Relaxed structures from a DFT study of Nb on Mo's site in free-standing monolayer MoS2 (2H) under 4% biaxial tension

They can include metastable forms and reference structures, such as a clean host or a free molecule. Learned potentials proposed many of the starting structures, and made any amorphous part.

A slab (Mo35NbS72, charge -2, net moment 1 μB), relaxed in r2SCAN+rVV10:
108
Lattice="19.7951 0 0 -9.8976 17.1431 0 0 0 19" pbc="T T F"
S 0.002 1.95 7.969
S 3.301 1.905 7.99
S 6.598 1.903 7.989
S 9.897 1.903 7.985
S 13.198 1.903 7.983
S 16.497 1.906 7.985
S -1.651 4.777 7.984
S 1.653 4.776 7.987
S 4.947 4.762 7.99
S 8.248 4.762 7.987
S 11.547 4.763 7.985
S 14.849 4.763 7.985
S -3.299 7.625 7.984
S 0 7.623 7.986
S 3.299 7.623 7.986
S 6.597 7.619 7.988
S 9.897 7.619 7.986
S 13.198 7.62 7.986
S -4.944 10.473 7.984
S -1.647 10.477 7.984
S 1.647 10.476 7.984
S 4.944 10.472 7.983
S 8.247 10.477 7.986
S 11.549 10.478 7.987
S -6.587 13.324 7.984
S -3.296 13.331 7.985
S -0.001 13.33 7.982
S 3.295 13.33 7.981
S 6.588 13.323 7.981
S 9.898 13.332 7.986
S -8.207 16.168 7.969
S -4.934 16.185 7.985
S -1.645 16.188 7.983
S 1.644 16.188 7.98
S 4.936 16.185 7.979
S 8.212 16.168 7.966
Nb 0.001 0 9.501
Mo 3.324 -0.001 9.503
Mo -1.659 2.878 9.5
Mo 1.661 2.877 9.503
Mo 4.948 2.856 9.503
Mo 8.249 2.857 9.501
Mo 11.548 2.856 9.498
Mo 14.848 2.856 9.497
Mo -3.298 5.724 9.5
Mo 0 5.724 9.502
Mo 3.299 5.724 9.503
Mo 6.598 5.714 9.502
Mo 9.898 5.714 9.5
Mo 13.198 5.714 9.499
Mo -4.946 8.573 9.5
Mo -1.649 8.575 9.501
Mo 1.649 8.575 9.501
Mo 4.946 8.573 9.501
Mo 8.248 8.572 9.501
Mo 11.547 8.572 9.5
Mo -6.589 11.424 9.5
Mo -3.295 11.426 9.5
Mo 0 11.428 9.499
Mo 3.296 11.427 9.498
Mo 6.589 11.424 9.499
Mo 9.897 11.43 9.5
Mo -8.235 14.265 9.501
Mo -4.941 14.281 9.501
Mo -1.646 14.283 9.499
Mo 1.647 14.283 9.497
Mo 4.941 14.281 9.496
Mo 8.236 14.266 9.498
Mo -3.29 17.137 9.501
Mo 0.001 17.14 9.498
Mo 3.292 17.137 9.496
Mo 6.576 17.14 9.496
S 0 1.949 11.034
S 3.301 1.905 11.017
S 6.6 1.902 11.015
S 9.899 1.902 11.013
S 13.198 1.902 11.01
S 16.495 1.904 11.01
S -1.652 4.776 11.017
S 1.652 4.776 11.019
S 4.948 4.762 11.017
S 8.249 4.762 11.016
S 11.548 4.761 11.013
S 14.848 4.761 11.012
S -3.299 7.625 11.016
S 0 7.624 11.017
S 3.299 7.625 11.018
S 6.597 7.62 11.015
S 9.898 7.619 11.015
S 13.198 7.619 11.014
S -4.943 10.473 11.016
S -1.647 10.478 11.016
S 1.648 10.478 11.015
S 4.944 10.474 11.016
S 8.246 10.478 11.013
S 11.548 10.478 11.013
S -6.587 13.323 11.017
S -3.294 13.331 11.015
S 0.001 13.331 11.014
S 3.295 13.331 11.012
S 6.586 13.324 11.014
S 9.896 13.332 11.013
S -8.208 16.167 11.034
S -4.934 16.185 11.018
S -1.643 16.187 11.016
S 1.646 16.187 11.013
S 4.935 16.185 11.012
S 8.209 16.168 11.031

A slab (Mo35NbS72, charge +1), relaxed in rev-vdW-DF2:
108
Lattice="19.7809 0 0 -9.8905 17.1308 0 0 0 19" pbc="T T F"
S 3.3 1.905 7.982
S 6.598 1.903 7.977
S 9.891 1.903 7.976
S 13.183 1.903 7.978
S 16.481 1.905 7.983
S 0 1.957 7.967
S -1.654 4.785 7.977
S 1.654 4.785 7.977
S 4.947 4.763 7.976
S 8.243 4.759 7.975
S 11.538 4.759 7.976
S 14.834 4.762 7.977
S -3.297 7.624 7.974
S 0 7.628 7.973
S 3.297 7.624 7.973
S 6.593 7.614 7.975
S 9.891 7.613 7.975
S 13.188 7.614 7.976
S -4.937 10.464 7.974
S -1.645 10.471 7.973
S 1.645 10.471 7.973
S 4.937 10.464 7.974
S 8.239 10.466 7.977
S 11.542 10.465 7.977
S -6.574 13.306 7.978
S -3.284 13.317 7.974
S 0 13.32 7.974
S 3.284 13.317 7.974
S 6.574 13.306 7.978
S 9.89 13.321 7.982
S -8.195 16.152 7.967
S -4.92 16.171 7.977
S -1.639 16.174 7.974
S 1.64 16.174 7.975
S 4.92 16.171 7.979
S 8.195 16.152 7.968
Nb 0 0 9.5
Mo -1.656 2.886 9.5
Mo 1.655 2.886 9.499
Mo 4.946 2.856 9.5
Mo 8.244 2.855 9.501
Mo 11.537 2.855 9.502
Mo 14.835 2.856 9.501
Mo -3.301 5.726 9.501
Mo 0 5.731 9.5
Mo 3.301 5.726 9.5
Mo 6.595 5.712 9.501
Mo 9.891 5.71 9.502
Mo 13.186 5.712 9.502
Mo -4.942 8.567 9.502
Mo -1.648 8.573 9.501
Mo 1.648 8.573 9.501
Mo 4.942 8.567 9.501
Mo 8.241 8.564 9.501
Mo 11.54 8.564 9.502
Mo -6.582 11.409 9.501
Mo -3.29 11.417 9.502
Mo 0 11.421 9.502
Mo 3.289 11.417 9.502
Mo 6.582 11.409 9.501
Mo 9.89 11.419 9.501
Mo -8.219 14.254 9.5
Mo -4.928 14.266 9.501
Mo -1.642 14.271 9.502
Mo 1.642 14.271 9.502
Mo 4.928 14.265 9.502
Mo 8.219 14.254 9.501
Mo -6.564 17.122 9.5
Mo -3.281 17.126 9.501
Mo 0 17.128 9.502
Mo 3.281 17.127 9.502
Mo 6.564 17.122 9.501
S 3.299 1.905 11.017
S 6.597 1.903 11.025
S 9.89 1.903 11.028
S 13.184 1.903 11.026
S 16.482 1.905 11.019
S 0 1.957 11.032
S -1.653 4.784 11.023
S 1.654 4.784 11.023
S 4.946 4.762 11.024
S 8.242 4.759 11.027
S 11.538 4.759 11.028
S 14.835 4.762 11.026
S -3.297 7.623 11.029
S 0 7.627 11.029
S 3.297 7.623 11.028
S 6.593 7.614 11.027
S 9.89 7.613 11.028
S 13.188 7.614 11.028
S -4.937 10.464 11.029
S -1.645 10.47 11.03
S 1.645 10.47 11.03
S 4.937 10.463 11.029
S 8.24 10.466 11.025
S 11.541 10.466 11.025
S -6.574 13.307 11.024
S -3.285 13.317 11.03
S 0 13.32 11.031
S 3.285 13.317 11.03
S 6.574 13.307 11.024
S 9.891 13.321 11.019
S -8.195 16.152 11.033
S -4.921 16.171 11.023
S -1.64 16.175 11.03
S 1.64 16.174 11.03
S 4.921 16.171 11.025
S 8.196 16.152 11.033

A slab (Mo35NbS72, net moment 1 μB), relaxed in rev-vdW-DF2:
108
Lattice="19.7809 0 0 -9.8905 17.1308 0 0 0 19" pbc="T T F"
S 3.299 1.905 7.982
S 6.596 1.903 7.975
S 9.89 1.903 7.97
S 13.184 1.903 7.97
S 16.483 1.905 7.977
S 0.002 1.956 7.964
S -1.652 4.782 7.973
S 1.653 4.782 7.976
S 4.945 4.761 7.976
S 8.242 4.759 7.972
S 11.538 4.759 7.97
S 14.836 4.763 7.971
S -3.296 7.623 7.969
S 0 7.625 7.97
S 3.297 7.621 7.971
S 6.593 7.613 7.972
S 9.89 7.613 7.971
S 13.188 7.614 7.97
S -4.938 10.464 7.968
S -1.646 10.47 7.968
S 1.646 10.469 7.967
S 4.938 10.463 7.968
S 8.24 10.466 7.972
S 11.541 10.467 7.972
S -6.576 13.309 7.973
S -3.287 13.318 7.969
S -0.001 13.32 7.966
S 3.286 13.317 7.966
S 6.577 13.308 7.971
S 9.891 13.321 7.978
S -8.196 16.153 7.964
S -4.923 16.172 7.974
S -1.642 16.175 7.968
S 1.64 16.175 7.966
S 4.923 16.171 7.969
S 8.199 16.153 7.962
Nb 0 0 9.502
Mo -1.656 2.884 9.499
Mo 1.657 2.884 9.503
Mo 4.947 2.856 9.502
Mo 8.244 2.855 9.499
Mo 11.538 2.855 9.496
Mo 14.834 2.856 9.496
Mo -3.3 5.725 9.498
Mo 0 5.729 9.5
Mo 3.3 5.725 9.501
Mo 6.594 5.711 9.5
Mo 9.891 5.71 9.498
Mo 13.187 5.712 9.497
Mo -4.943 8.567 9.498
Mo -1.648 8.573 9.498
Mo 1.648 8.573 9.499
Mo 4.942 8.567 9.499
Mo 8.241 8.564 9.498
Mo 11.539 8.564 9.498
Mo -6.582 11.41 9.498
Mo -3.29 11.417 9.497
Mo 0 11.42 9.497
Mo 3.29 11.417 9.496
Mo 6.582 11.411 9.497
Mo 9.89 11.419 9.498
Mo -8.221 14.254 9.5
Mo -4.929 14.266 9.499
Mo -1.642 14.271 9.497
Mo 1.643 14.271 9.495
Mo 4.929 14.266 9.495
Mo 8.222 14.254 9.498
Mo -6.564 17.123 9.502
Mo -3.282 17.126 9.5
Mo 0 17.128 9.496
Mo 3.283 17.126 9.494
Mo 6.564 17.123 9.496
S 3.3 1.905 11.023
S 6.598 1.902 11.026
S 9.892 1.902 11.024
S 13.184 1.902 11.021
S 16.481 1.904 11.018
S -0.001 1.956 11.038
S -1.654 4.783 11.025
S 1.653 4.783 11.027
S 4.946 4.762 11.027
S 8.243 4.759 11.027
S 11.539 4.758 11.024
S 14.835 4.762 11.023
S -3.297 7.623 11.027
S 0 7.627 11.028
S 3.297 7.624 11.029
S 6.593 7.614 11.026
S 9.891 7.613 11.026
S 13.188 7.614 11.025
S -4.937 10.464 11.027
S -1.645 10.471 11.027
S 1.646 10.471 11.027
S 4.937 10.465 11.026
S 8.239 10.467 11.024
S 11.542 10.466 11.024
S -6.575 13.307 11.025
S -3.285 13.317 11.027
S 0.001 13.321 11.026
S 3.286 13.318 11.024
S 6.575 13.308 11.022
S 9.89 13.321 11.02
S -8.196 16.152 11.038
S -4.922 16.171 11.026
S -1.639 16.174 11.027
S 1.642 16.174 11.024
S 4.922 16.171 11.021
S 8.195 16.152 11.035

A slab (Mo35NbS72, charge -1), relaxed in rev-vdW-DF2:
108
Lattice="19.7809 0 0 -9.8905 17.1308 0 0 0 19" pbc="T T F"
S 0.001 1.95 7.954
S 3.296 1.903 7.976
S 6.593 1.901 7.972
S 9.89 1.902 7.97
S 13.188 1.901 7.97
S 16.486 1.903 7.974
S -1.651 4.775 7.969
S 1.651 4.774 7.97
S 4.943 4.76 7.972
S 8.241 4.758 7.971
S 11.54 4.758 7.97
S 14.838 4.76 7.971
S -3.295 7.62 7.968
S 0 7.621 7.968
S 3.295 7.62 7.969
S 6.592 7.615 7.971
S 9.89 7.615 7.971
S 13.189 7.615 7.971
S -4.939 10.467 7.968
S -1.646 10.47 7.968
S 1.646 10.47 7.967
S 4.939 10.467 7.968
S 8.24 10.47 7.972
S 11.541 10.47 7.972
S -6.581 13.314 7.97
S -3.291 13.32 7.969
S 0 13.321 7.967
S 3.291 13.32 7.967
S 6.582 13.314 7.969
S 9.891 13.325 7.975
S -8.202 16.156 7.955
S -4.93 16.174 7.97
S -1.644 16.175 7.968
S 1.644 16.174 7.967
S 4.931 16.173 7.968
S 8.203 16.156 7.955
Nb 0.001 0 9.501
Mo -1.655 2.878 9.499
Mo 1.656 2.878 9.5
Mo 4.946 2.855 9.499
Mo 8.243 2.854 9.498
Mo 11.539 2.854 9.497
Mo 14.836 2.855 9.497
Mo -3.297 5.722 9.498
Mo 0 5.724 9.499
Mo 3.296 5.721 9.499
Mo 6.592 5.711 9.498
Mo 9.89 5.71 9.498
Mo 13.188 5.711 9.497
Mo -4.942 8.568 9.498
Mo -1.647 8.571 9.498
Mo 1.647 8.571 9.498
Mo 4.941 8.567 9.498
Mo 8.241 8.566 9.498
Mo 11.54 8.566 9.498
Mo -6.583 11.415 9.499
Mo -3.291 11.418 9.498
Mo 0 11.42 9.497
Mo 3.291 11.419 9.497
Mo 6.583 11.415 9.498
Mo 9.89 11.421 9.499
Mo -8.226 14.258 9.5
Mo -4.934 14.269 9.499
Mo -1.644 14.272 9.497
Mo 1.644 14.272 9.496
Mo 4.934 14.269 9.497
Mo 8.227 14.257 9.5
Mo -6.57 17.126 9.5
Mo -3.287 17.125 9.498
Mo 0 17.127 9.497
Mo 3.287 17.124 9.496
Mo 6.57 17.125 9.498
S 3.296 1.903 11.024
S 6.595 1.901 11.025
S 9.891 1.901 11.024
S 13.187 1.9 11.023
S 16.484 1.903 11.022
S 0 1.95 11.045
S -1.651 4.775 11.028
S 1.651 4.775 11.029
S 4.943 4.76 11.026
S 8.242 4.758 11.025
S 11.54 4.758 11.024
S 14.838 4.76 11.024
S -3.295 7.621 11.027
S 0 7.622 11.027
S 3.295 7.62 11.027
S 6.592 7.615 11.025
S 9.89 7.614 11.025
S 13.189 7.615 11.025
S -4.939 10.467 11.028
S -1.646 10.47 11.027
S 1.646 10.47 11.027
S 4.938 10.467 11.027
S 8.239 10.47 11.025
S 11.541 10.47 11.025
S -6.58 13.313 11.029
S -3.289 13.32 11.027
S 0 13.321 11.026
S 3.29 13.32 11.026
S 6.58 13.314 11.027
S 9.891 13.325 11.024
S -8.201 16.155 11.046
S -4.93 16.173 11.028
S -1.643 16.174 11.027
S 1.644 16.174 11.026
S 4.929 16.173 11.027
S 8.202 16.156 11.045
